Relaxed structures from a DFT study of an O vacancy holding one H in amorphous In-Ga-Zn oxide (In:Ga:Zn = 5:1:3)

They can include metastable forms and reference structures, such as a clean host or a free molecule. Learned potentials proposed many of the starting structures, and made any amorphous part.

A periodic cell (Ga8HIn40O95Zn24, charge +1), relaxed in HSE06:
168
Lattice="12.9704 0 0 0 12.9704 0 0 0 12.9704" pbc="T T T"
O 9.941 2.364 0.018
O 10.864 7.109 0.145
O 7.411 11.005 0.23
O 0.369 4.543 0.344
Zn 12.349 11.133 0.502
In 11.274 5.083 0.56
O 10.65 10.015 0.655
O 6.971 1.27 0.93
Zn 4.285 4.177 0.934
In 7.393 4.596 0.912
O 3.19 5.843 1.103
O 11.369 12.737 1.075
Zn 4.087 0.572 1.194
O 2.097 0.727 1.229
In 1.076 2.693 1.184
In 4.356 7.573 1.258
O 5.918 8.915 1.293
In 2.93 10.823 1.284
O 4.793 11.693 1.334
Zn 8.795 1.724 1.397
Zn 7.61 7.91 1.703
O 2.735 8.831 1.7
O 6.719 6.27 1.856
O 0.861 11.04 1.855
In 0.654 8.924 2.23
In 6.454 10.634 2.212
O 8.017 3.369 2.387
Ga 10.269 9.771 2.369
Zn 6.325 2.09 2.616
O 10.528 5.339 2.557
O 12.799 1.971 2.74
O 5.025 3.795 2.699
O 0.543 6.895 2.67
O 8.52 9.237 2.803
In 11.355 0.415 2.945
O 4.565 1.151 3.003
O 1.968 3.822 2.989
In 2.319 5.924 3.049
O 9.457 1.121 3.137
In 1.434 12.952 3.071
O 11.578 8.77 3.223
O 6.873 12.361 3.205
Zn 5.856 5.461 3.423
O 4.397 6.857 3.375
O 10.391 11.238 3.516
O 3.016 11.662 3.522
In 11.766 6.557 3.829
In 3.526 2.709 3.864
In 9.242 4.227 3.873
In 4.924 12.339 4.072
In 8.665 12.373 4.112
O 5.443 10.189 4.188
O 12.754 12.496 4.236
H 7.808 1.989 4.443
In 0.419 3.053 4.482
O 0.943 9.595 4.474
O 1.916 1.44 4.599
O 6.884 1.893 4.705
O 7.28 4.981 4.695
O 12.222 4.719 4.816
In 12.04 10.52 4.84
In 4.942 8.181 4.914
In 8.783 9.015 4.899
O 2.2 6.293 5.106
Zn 2.507 10.681 5.109
O 9.526 7.039 5.352
O 6.947 8.283 5.437
O 8.097 10.907 5.602
O 9.777 0.148 5.668
In 10.051 2.2 5.697
O 4.323 3.431 5.656
O 12.467 7.191 5.772
In 1.409 8.05 5.819
O 12.126 2.033 5.985
In 6.393 3.497 6.045
O 3.417 9.095 6.007
O 10.466 9.669 6.054
Zn 6.232 10.539 6.095
O 5.248 12.441 6.129
In 0.42 0.389 6.186
Zn 3.541 5.624 6.218
O 1.531 3.73 6.255
In 7.596 6.486 6.269
O 5.225 6.5 6.378
O 2.103 12.061 6.489
In 0.09 5.229 6.692
Zn 10.826 7.765 6.671
O 12.371 11.534 6.717
Zn 6.718 0.385 6.982
In 9.747 11.511 6.96
Ga 3.078 3.164 7.052
O 7.226 4.799 7.473
Zn 3.735 12.7 7.531
O 1.4 9.067 7.61
O 6.629 2.141 7.684
O 9.643 2.029 7.774
O 2.935 1.598 7.912
O 5.652 10.038 7.93
O 3.614 4.692 7.987
O 1.195 6.326 8.102
In 0.93 11.062 8.05
O 7.932 12.277 8.067
O 8.067 7.533 8.18
In 3.553 9.304 8.225
O 11.961 4.391 8.26
Zn 5.253 5.811 8.332
O 0.2 0.961 8.41
Zn 8.213 3.258 8.432
In 11.585 2.371 8.457
O 11.206 7.616 8.517
Zn 6.537 8.495 8.816
O 10.513 11.939 8.775
O 2.883 11.21 8.93
O 4.668 7.709 9.099
O 4.997 12.878 9.086
Ga 1.65 1.727 9.237
In 0.44 7.984 9.166
Zn 2.118 5.065 9.29
O 9.427 4.496 9.396
Zn 8.024 5.878 9.375
Zn 9.543 8.393 9.431
In 6.535 11.389 9.438
In 9.147 0.304 9.642
Zn 6.003 1.554 9.566
In 11.159 5.743 9.703
O 0.167 10.116 9.77
O 1.268 3.392 9.916
O 6.21 5.621 10.011
O 2.375 8.607 10.211
O 10.607 1.723 10.318
O 4.709 2.883 10.329
O 7.518 9.606 10.29
O 7.497 2.978 10.437
In 11.476 11.157 10.368
O 9.388 6.818 10.526
O 7.261 0.187 10.58
O 2.404 0.928 10.747
Ga 3.696 7.407 10.709
In 3.704 12.126 10.694
O 12.564 7.034 10.803
Ga 6.029 4.051 10.893
O 2.838 5.813 10.94
O 10.57 9.317 10.985
In 9.456 3.408 11.233
O 5.406 11.078 11.271
Zn 0.047 3.482 11.415
Zn 1.439 9.864 11.406
O 9.839 12.149 11.423
O 11.348 4.449 11.458
Ga 3.603 2.175 11.575
O 12.63 12.162 11.746
Ga 11.84 8.234 12.021
O 4.707 7.93 12.132
In 6.26 9.33 12.101
O 2.425 11.351 12.214
Zn 1.266 0.152 12.316
O 4.54 0.719 12.274
In 11.194 0.807 12.285
Ga 9.205 6.909 12.296
In 9.141 10.334 12.254
O 0.116 1.843 12.446
In 6.491 12.801 12.514
Zn 2.03 5.286 12.567
O 5.803 4.218 12.7
O 9.002 5.112 12.746
O 8.159 8.308 12.8
O 0.202 9.19 12.839
O 2.873 3.227 12.897

A periodic cell (Ga8HIn40O95Zn24, charge +1), relaxed in r2SCAN:
168
Lattice="12.9704 0 0 0 12.9704 0 0 0 12.9704" pbc="T T T"
O 10.789 6.992 0.095
O 7.324 11.083 0.104
O 10.311 2.725 0.213
O 0.349 4.515 0.286
In 11.176 4.889 0.541
O 10.63 10.057 0.613
Zn 12.232 11.252 0.551
Zn 4.158 4.375 0.836
O 7.394 1.573 0.902
O 3.041 6.009 0.981
In 1.199 2.698 1.123
In 7.252 4.252 1.093
O 11.135 12.846 1.092
O 2.263 0.628 1.21
Zn 4.274 0.641 1.187
In 4.184 7.776 1.172
O 5.972 8.842 1.275
In 2.822 11.06 1.352
O 4.791 11.719 1.533
Zn 9.233 2.017 1.607
Zn 7.627 7.831 1.684
O 2.665 9.037 1.712
O 0.708 11.166 1.875
In 0.578 8.992 2.154
In 6.524 10.621 2.161
O 7.481 6.062 2.298
Ga 10.256 9.799 2.328
O 5.089 4.096 2.533
O 10.629 5.333 2.516
O 0.024 1.886 2.742
O 8.13 3.343 2.7
O 0.563 6.969 2.666
O 8.482 9.332 2.709
O 4.936 1.261 2.933
Zn 6.932 1.613 2.947
O 2.119 3.897 2.854
In 11.431 0.384 3.005
In 2.351 6.005 3.007
O 7.004 12.442 3.112
In 1.468 0.172 3.155
O 4.441 6.985 3.197
O 11.555 8.801 3.186
O 9.566 1.166 3.323
Zn 5.856 5.647 3.436
O 10.462 11.271 3.471
O 2.958 11.746 3.561
In 3.821 2.841 3.698
In 8.923 5.092 3.711
In 11.793 6.555 3.804
In 4.922 12.35 3.968
O 5.51 10.237 4.14
In 8.728 12.312 4.187
In 0.739 3.14 4.409
O 0.913 9.673 4.44
O 12.802 12.555 4.369
O 2.25 1.616 4.487
O 12.414 4.706 4.731
O 7.084 4.974 4.838
In 4.832 8.257 4.85
In 8.739 8.853 4.787
In 11.992 10.484 4.823
O 9.697 6.851 4.942
O 2.378 6.517 5.021
O 6.921 7.965 4.984
O 7.271 1.576 5.108
Zn 2.416 10.808 5.139
In 9.362 2.107 5.526
O 8.075 10.767 5.538
H 11.585 2.374 5.641
O 4.468 3.26 5.637
O 9.964 0.031 5.72
O 12.484 7.169 5.792
In 1.381 8.132 5.754
O 3.385 9.269 5.967
O 10.392 9.509 5.972
O 12.441 2.229 6.089
In 6.475 3.337 6.087
Zn 6.185 10.643 6.058
O 5.173 12.441 6.076
O 1.774 3.96 6.16
In 0.155 0.274 6.379
In 7.156 6.471 6.376
Zn 3.273 5.747 6.485
O 4.995 6.694 6.452
O 1.964 12.127 6.539
Zn 10.793 7.666 6.619
In 0.093 5.205 6.669
Zn 6.776 0.421 6.779
O 12.264 11.35 6.795
Ga 3.186 3.095 6.967
In 9.704 11.35 6.975
Zn 3.696 12.703 7.502
O 6.981 4.764 7.608
O 1.417 8.999 7.626
O 6.606 2.066 7.811
O 5.693 9.947 7.822
O 2.86 1.578 7.882
O 9.528 1.823 7.93
O 7.877 12.219 7.931
O 3.652 4.588 8.042
O 1.307 6.273 8.059
O 7.997 7.479 8.064
In 0.93 10.976 8.098
O 11.947 4.424 8.235
In 3.607 9.28 8.185
O 0.067 0.964 8.501
In 11.432 2.453 8.525
Zn 8.122 3.163 8.541
Zn 5.213 5.673 8.459
O 11.099 7.615 8.488
Zn 6.519 8.445 8.839
O 10.424 11.789 8.814
O 2.892 11.164 8.88
O 4.67 7.666 9.113
O 4.951 12.826 9.07
Ga 1.615 1.691 9.246
In 0.497 7.924 9.188
O 9.391 4.432 9.327
Zn 2.126 4.967 9.297
Zn 8 5.841 9.316
In 6.538 11.338 9.329
In 9.142 0.313 9.54
Zn 9.459 8.45 9.485
Zn 5.909 1.49 9.552
In 11.096 5.777 9.665
O 0.172 10.081 9.833
O 1.222 3.355 9.899
O 6.231 5.652 10.109
O 7.704 9.554 10.179
O 2.351 8.579 10.257
O 10.566 1.764 10.437
O 4.751 2.886 10.361
In 11.475 11.147 10.415
O 7.249 0.137 10.491
O 9.307 6.792 10.501
O 7.503 2.929 10.601
O 2.473 0.887 10.735
Ga 3.684 7.382 10.701
In 3.747 12.02 10.675
O 12.562 7.004 10.797
O 2.794 5.791 10.929
O 5.275 10.646 10.894
Ga 6.064 4.064 10.967
O 10.583 9.289 11.009
In 9.43 3.469 11.286
Zn 0.03 3.491 11.403
O 11.337 4.474 11.358
O 9.811 12.207 11.437
Zn 1.425 9.813 11.48
Ga 3.686 2.095 11.594
O 12.616 12.181 11.805
Ga 11.79 8.169 12.048
In 6.282 9.262 12.043
O 4.717 7.865 12.115
In 9.106 10.339 12.19
O 2.427 11.341 12.208
Zn 1.316 0.128 12.291
O 4.755 0.664 12.264
In 11.23 0.89 12.289
Ga 9.103 6.793 12.295
O 0.205 1.822 12.425
In 6.859 0.138 12.518
Zn 1.808 5.501 12.505
O 5.755 4.388 12.734
O 8.793 5.017 12.764
O 8.136 8.287 12.77
O 2.959 3.129 12.914
O 0.174 9.114 12.873

A periodic cell (Ga8HIn40O95Zn24, charge +1), relaxed in HSE06:
168
Lattice="12.9704 0 0 0 12.9704 0 0 0 12.9704" pbc="T T T"
O 10.794 6.986 0.084
O 7.325 11.076 0.103
O 10.314 2.734 0.204
O 0.353 4.509 0.283
In 11.178 4.889 0.534
O 10.618 10.08 0.63
Zn 12.223 11.263 0.554
O 7.404 1.494 0.913
Zn 4.173 4.364 0.852
O 3.065 6.017 0.995
In 1.205 2.695 1.121
In 7.29 4.318 1.092
O 11.158 12.875 1.093
O 2.251 0.603 1.226
Zn 4.262 0.63 1.196
In 4.184 7.798 1.174
O 5.976 8.852 1.27
In 2.796 11.07 1.357
Zn 9.218 2.004 1.582
O 4.765 11.707 1.555
Zn 7.639 7.857 1.683
O 2.658 9.046 1.686
O 0.701 11.134 1.872
In 0.574 8.981 2.135
In 6.5 10.627 2.159
O 7.494 6.084 2.308
Ga 10.27 9.797 2.342
O 10.641 5.33 2.509
O 5.069 4.109 2.569
O 0.045 1.894 2.741
O 8.135 3.358 2.667
O 0.578 6.974 2.677
O 8.5 9.335 2.725
O 4.921 1.256 2.945
Zn 6.918 1.604 2.927
O 2.124 3.906 2.857
In 11.449 0.4 3.001
In 2.361 6.007 3.008
O 6.999 12.418 3.13
In 1.485 0.199 3.18
O 4.451 7.01 3.193
O 11.575 8.802 3.175
O 9.577 1.151 3.304
Zn 5.864 5.654 3.441
O 10.482 11.277 3.472
O 2.95 11.761 3.576
In 3.825 2.847 3.712
In 8.937 5.098 3.71
In 11.802 6.551 3.802
In 4.917 12.345 3.969
O 5.503 10.236 4.137
In 8.741 12.295 4.162
In 0.745 3.156 4.404
O 12.809 12.572 4.365
O 2.258 1.644 4.49
O 0.9 9.676 4.471
O 12.424 4.712 4.734
O 7.108 4.986 4.846
In 4.839 8.266 4.843
In 8.746 8.847 4.79
In 11.997 10.504 4.826
O 9.722 6.864 4.897
O 2.382 6.527 5.009
O 6.927 7.989 5.024
O 7.254 1.61 5.089
Zn 2.409 10.806 5.142
In 9.354 2.129 5.447
O 8.085 10.765 5.524
H 11.601 2.348 5.634
O 4.466 3.285 5.647
O 9.915 0.042 5.715
In 1.377 8.123 5.746
O 12.493 7.158 5.789
O 12.472 2.209 6.036
O 3.389 9.264 5.959
O 10.395 9.531 5.96
In 6.473 3.346 6.084
Zn 6.197 10.652 6.055
O 5.181 12.446 6.065
O 1.773 3.975 6.159
In 0.165 0.275 6.391
In 7.119 6.471 6.386
O 4.985 6.709 6.427
Zn 3.291 5.732 6.454
Zn 10.816 7.692 6.606
O 1.963 12.13 6.554
In 0.082 5.194 6.675
Zn 6.793 0.436 6.761
O 12.282 11.365 6.796
Ga 3.176 3.103 6.967
In 9.673 11.368 6.962
Zn 3.702 12.71 7.498
O 6.95 4.762 7.604
O 1.434 8.972 7.623
O 6.605 2.071 7.802
O 5.69 9.951 7.822
O 2.852 1.591 7.883
O 7.854 12.207 7.928
O 9.527 1.788 7.98
O 3.635 4.598 8.04
O 1.256 6.256 8.083
O 7.961 7.455 8.064
In 0.944 10.943 8.079
O 11.925 4.403 8.224
In 3.623 9.271 8.153
O 0.058 1.002 8.492
In 11.408 2.447 8.542
Zn 8.13 3.143 8.546
Zn 5.207 5.637 8.489
O 11.064 7.603 8.477
Zn 6.509 8.449 8.843
O 10.38 11.733 8.815
O 2.897 11.13 8.873
O 4.651 7.667 9.113
O 4.937 12.818 9.08
Ga 1.612 1.701 9.248
In 0.517 7.919 9.198
O 9.388 4.428 9.328
Zn 2.119 4.976 9.311
Zn 7.993 5.833 9.315
In 6.528 11.34 9.328
In 9.148 0.293 9.548
Zn 5.905 1.482 9.538
Zn 9.453 8.443 9.492
In 11.088 5.774 9.645
O 0.161 10.086 9.809
O 1.228 3.355 9.915
O 6.231 5.627 10.128
O 7.676 9.545 10.18
O 2.329 8.574 10.278
O 4.772 2.87 10.392
In 11.468 11.138 10.406
O 7.256 0.13 10.485
O 10.575 1.756 10.456
O 9.306 6.784 10.496
O 7.527 2.929 10.62
O 2.479 0.882 10.729
Ga 3.677 7.398 10.708
In 3.735 11.998 10.664
O 12.536 7.011 10.768
O 2.785 5.811 10.942
O 5.291 10.677 10.915
Ga 6.085 4.044 10.993
O 10.573 9.296 11.022
In 9.446 3.47 11.281
Zn 0.027 3.488 11.412
O 11.337 4.485 11.351
O 9.818 12.195 11.434
Zn 1.407 9.816 11.485
Ga 3.696 2.071 11.605
O 12.603 12.175 11.794
Ga 11.784 8.162 12.032
In 6.288 9.271 12.039
O 4.713 7.893 12.118
In 9.113 10.348 12.209
O 2.425 11.342 12.204
Zn 1.311 0.123 12.279
O 4.76 0.647 12.277
In 11.24 0.893 12.288
Ga 9.114 6.803 12.284
O 0.209 1.818 12.434
In 6.85 0.117 12.501
Zn 1.816 5.524 12.534
O 5.781 4.362 12.761
O 8.805 5.03 12.753
O 8.14 8.287 12.766
O 2.985 3.09 12.947
O 0.163 9.092 12.866

A periodic cell (Ga8HIn40O95Zn24, charge +1), relaxed in r2SCAN:
168
Lattice="12.9704 0 0 0 12.9704 0 0 0 12.9704" pbc="T T T"
O 10.249 2.634 0.129
O 10.757 6.999 0.147
O 7.304 11.153 0.102
O 0.378 4.491 0.244
In 11.221 4.869 0.446
O 10.581 10.051 0.514
Zn 12.222 11.22 0.504
O 7.422 1.638 0.923
Zn 4.149 4.362 0.868
In 7.261 4.084 0.972
O 3.037 5.995 1.03
O 11.025 12.807 1.041
Zn 4.316 0.718 1.244
In 1.175 2.69 1.158
In 4.175 7.76 1.233
O 2.312 0.653 1.252
O 5.922 8.903 1.308
In 2.85 11.109 1.337
O 4.816 11.791 1.608
Zn 9.326 2.029 1.684
Zn 7.573 7.859 1.674
O 2.672 9.081 1.652
O 0.72 11.222 1.844
O 7.32 6.028 2.095
In 6.574 10.687 2.143
In 0.621 9.017 2.161
Ga 10.259 9.805 2.238
O 10.756 5.037 2.426
O 4.981 4.091 2.601
O 8.451 9.415 2.616
O 12.967 1.797 2.731
O 8.158 3.354 2.68
O 0.591 6.976 2.684
In 11.472 0.251 2.941
O 1.983 3.842 2.917
O 4.974 1.306 3.039
Zn 6.982 1.663 3.031
In 2.321 5.927 3.051
O 11.633 8.915 3.09
O 7.051 12.523 3.15
In 1.48 0.126 3.168
O 4.409 6.982 3.298
In 8.878 5.25 3.373
Zn 5.857 5.612 3.441
O 10.436 11.244 3.429
O 9.72 1.222 3.468
O 2.969 11.699 3.588
In 3.702 2.826 3.733
In 11.794 6.487 3.713
In 4.918 12.339 3.967
O 9.748 7.01 4.062
O 5.598 10.268 4.165
In 8.748 12.235 4.205
O 12.812 12.438 4.34
O 2.176 1.577 4.529
In 0.492 2.989 4.502
O 0.965 9.575 4.457
In 8.813 8.832 4.66
O 12.331 4.682 4.762
O 7.211 4.984 4.792
In 12.012 10.383 4.801
O 7.051 7.877 4.933
In 5 8.295 4.881
O 2.24 6.227 5.138
O 7.571 1.723 5.202
Zn 2.405 10.746 5.16
In 9.773 1.775 5.63
O 4.392 3.493 5.627
O 8.098 10.682 5.558
O 12.434 7.172 5.748
O 10.025 12.714 5.748
In 1.409 8.017 5.787
O 3.418 9.171 5.945
O 11.903 2.007 5.958
In 6.48 3.396 6.045
O 10.409 9.384 5.952
Zn 6.227 10.699 6.107
O 5.255 12.511 6.065
Zn 3.666 5.658 6.211
In 0.046 0.244 6.333
O 1.459 3.609 6.346
In 7.471 6.47 6.419
H 9.452 6.483 6.494
O 5.214 6.728 6.478
O 1.955 12.136 6.508
In 0.115 5.229 6.654
Zn 10.769 7.548 6.705
Zn 6.865 0.486 6.775
O 12.275 11.256 6.766
Ga 3.101 3.137 6.985
In 9.701 11.139 7.027
Zn 3.703 12.716 7.471
O 6.993 4.774 7.587
O 1.444 8.98 7.624
O 9.523 1.978 7.738
O 6.566 2.109 7.78
O 5.678 9.991 7.844
O 2.991 1.598 7.923
O 7.901 12.221 7.939
O 3.611 4.683 7.951
O 1.167 6.297 8.132
In 0.94 10.969 8.057
O 11.894 4.446 8.193
In 3.584 9.274 8.173
O 7.952 7.569 8.269
O 0.122 0.983 8.424
In 11.499 2.452 8.363
Zn 5.227 5.742 8.408
Zn 8.085 3.236 8.507
O 11.187 7.667 8.57
O 2.894 11.171 8.847
O 10.49 11.854 8.75
Zn 6.449 8.498 8.906
O 4.636 7.699 9.137
O 4.945 12.828 9.069
Ga 1.662 1.703 9.202
In 0.433 7.961 9.223
O 9.353 4.478 9.334
Zn 2.112 5.024 9.258
Zn 7.981 5.885 9.426
In 6.521 11.374 9.367
In 9.14 0.306 9.495
Zn 5.861 1.517 9.51
Zn 9.462 8.415 9.491
In 11.125 5.775 9.672
O 0.186 10.118 9.82
O 1.254 3.36 9.864
O 6.18 5.659 10.1
O 10.543 1.753 10.29
O 4.691 2.891 10.323
O 2.318 8.586 10.298
O 7.686 9.67 10.286
In 11.467 11.145 10.385
O 7.245 0.184 10.474
O 7.463 2.943 10.565
O 9.353 6.787 10.559
In 3.705 12.027 10.645
O 2.468 0.896 10.735
Ga 3.656 7.398 10.73
Ga 6.003 4.06 10.923
O 2.824 5.774 10.919
O 12.555 7.01 10.877
O 5.22 10.662 10.911
O 10.568 9.3 10.966
In 9.425 3.445 11.222
O 11.36 4.412 11.319
Zn 0.084 3.455 11.378
O 9.793 12.217 11.371
Zn 1.41 9.822 11.503
Ga 3.672 2.114 11.607
O 12.594 12.194 11.78
Ga 11.742 8.192 12.078
In 6.222 9.292 12.081
In 9.037 10.347 12.1
In 11.194 0.87 12.23
O 4.692 7.857 12.156
O 2.411 11.376 12.209
Zn 1.298 0.141 12.285
O 4.774 0.733 12.316
Ga 9.074 6.781 12.341
O 0.18 1.803 12.447
In 6.872 0.217 12.507
Zn 1.856 5.459 12.496
O 5.699 4.281 12.709
O 8.79 4.976 12.73
O 8.082 8.277 12.761
O 2.923 3.15 12.917
O 0.128 9.175 12.885

A periodic cell (Ga8HIn40O95Zn24, charge +1), relaxed in HSE06:
168
Lattice="12.9704 0 0 0 12.9704 0 0 0 12.9704" pbc="T T T"
O 10.229 2.607 0.1
O 10.762 6.993 0.134
O 7.305 11.153 0.117
O 0.382 4.483 0.246
In 11.231 4.88 0.438
O 10.553 10.072 0.514
Zn 12.213 11.22 0.502
O 7.417 1.598 0.932
Zn 4.165 4.349 0.882
In 7.295 4.119 0.957
O 3.058 6 1.048
O 11.06 12.825 1.047
In 1.173 2.685 1.161
In 4.172 7.778 1.237
O 2.298 0.658 1.268
Zn 4.299 0.707 1.266
O 5.921 8.913 1.303
In 2.835 11.106 1.337
O 2.66 9.082 1.642
O 4.794 11.776 1.622
Zn 9.305 2.01 1.662
Zn 7.574 7.876 1.663
O 0.726 11.206 1.837
O 7.339 6.037 2.093
In 0.613 9.014 2.156
Ga 10.257 9.825 2.239
In 6.559 10.688 2.15
O 10.759 5.041 2.412
O 4.956 4.091 2.631
O 8.457 9.419 2.632
O 0.004 1.805 2.735
O 8.159 3.369 2.651
O 0.591 6.983 2.704
In 11.477 0.273 2.944
O 1.985 3.846 2.921
Zn 6.967 1.66 3.012
In 2.318 5.924 3.045
O 4.959 1.301 3.061
O 11.642 8.954 3.082
In 1.483 0.136 3.176
O 7.044 12.507 3.163
O 4.438 7.003 3.286
In 8.884 5.256 3.365
Zn 5.867 5.607 3.429
O 10.436 11.264 3.425
O 9.72 1.22 3.463
O 2.966 11.716 3.596
In 11.803 6.458 3.72
In 3.695 2.826 3.752
In 4.915 12.334 3.973
O 9.768 7.006 4.051
O 5.591 10.267 4.165
In 8.749 12.23 4.189
O 12.813 12.447 4.329
O 2.167 1.589 4.527
In 0.492 2.99 4.501
O 0.952 9.579 4.479
In 8.823 8.823 4.66
O 12.332 4.673 4.774
O 7.229 4.995 4.788
In 12.01 10.406 4.791
In 5.007 8.291 4.875
O 7.057 7.912 4.984
O 2.282 6.273 5.109
O 7.581 1.753 5.205
Zn 2.404 10.744 5.155
In 9.78 1.768 5.616
O 4.407 3.481 5.635
O 8.106 10.685 5.55
O 12.447 7.146 5.747
O 9.997 12.715 5.741
In 1.401 8.015 5.773
O 11.914 1.979 5.92
O 3.435 9.174 5.937
O 10.411 9.405 5.939
In 6.493 3.409 6.041
Zn 6.236 10.706 6.107
O 5.262 12.515 6.059
Zn 3.664 5.662 6.215
In 0.058 0.241 6.333
O 1.486 3.646 6.314
In 7.472 6.479 6.425
H 9.43 6.521 6.463
O 5.216 6.731 6.479
O 1.952 12.132 6.52
In 0.104 5.211 6.669
Zn 10.79 7.572 6.693
Zn 6.87 0.506 6.773
O 12.293 11.268 6.759
Ga 3.106 3.147 6.983
In 9.672 11.15 7.011
Zn 3.703 12.729 7.463
O 7.012 4.779 7.571
O 1.468 8.945 7.619
O 9.534 1.995 7.702
O 6.562 2.125 7.777
O 2.972 1.611 7.916
O 3.615 4.688 7.949
O 5.692 10.003 7.856
In 0.95 10.926 8.034
O 7.884 12.23 7.957
O 1.146 6.27 8.145
In 3.613 9.27 8.134
O 11.894 4.418 8.196
O 7.957 7.569 8.286
O 0.114 1.016 8.411
In 11.478 2.438 8.362
Zn 5.235 5.749 8.405
Zn 8.097 3.231 8.501
O 11.206 7.63 8.557
O 2.895 11.134 8.836
O 10.444 11.787 8.758
Zn 6.467 8.517 8.931
O 4.633 7.725 9.15
O 4.922 12.834 9.079
Ga 1.656 1.711 9.203
In 0.453 7.941 9.226
O 9.367 4.468 9.339
Zn 2.126 5.021 9.273
Zn 7.988 5.873 9.425
In 6.495 11.392 9.382
In 9.133 0.262 9.52
Zn 5.857 1.522 9.504
Zn 9.507 8.368 9.472
In 11.136 5.75 9.671
O 0.172 10.108 9.79
O 1.266 3.358 9.883
O 6.184 5.643 10.093
O 10.521 1.724 10.274
O 2.287 8.571 10.323
O 7.628 9.69 10.327
O 4.7 2.883 10.351
In 11.462 11.123 10.378
O 7.242 0.185 10.491
O 7.476 2.956 10.567
O 9.368 6.766 10.557
In 3.67 12.012 10.625
O 2.469 0.893 10.733
Ga 3.649 7.416 10.737
Ga 6.011 4.055 10.933
O 2.829 5.79 10.929
O 12.54 7.006 10.86
O 10.553 9.292 10.963
O 5.216 10.723 10.955
In 9.432 3.434 11.216
O 11.361 4.4 11.326
Zn 0.088 3.441 11.391
O 9.796 12.193 11.368
Zn 1.389 9.822 11.505
Ga 3.673 2.103 11.622
O 12.577 12.185 11.762
Ga 11.738 8.181 12.061
In 6.206 9.32 12.088
In 9.023 10.338 12.096
In 11.189 0.858 12.226
O 4.678 7.894 12.163
O 2.4 11.377 12.208
Zn 1.284 0.135 12.278
O 4.775 0.748 12.35
Ga 9.081 6.785 12.333
In 6.846 0.2 12.513
O 0.171 1.792 12.458
Zn 1.885 5.447 12.518
O 5.722 4.281 12.723
O 8.807 4.979 12.72
O 8.077 8.267 12.753
O 2.925 3.147 12.928
O 0.104 9.168 12.882
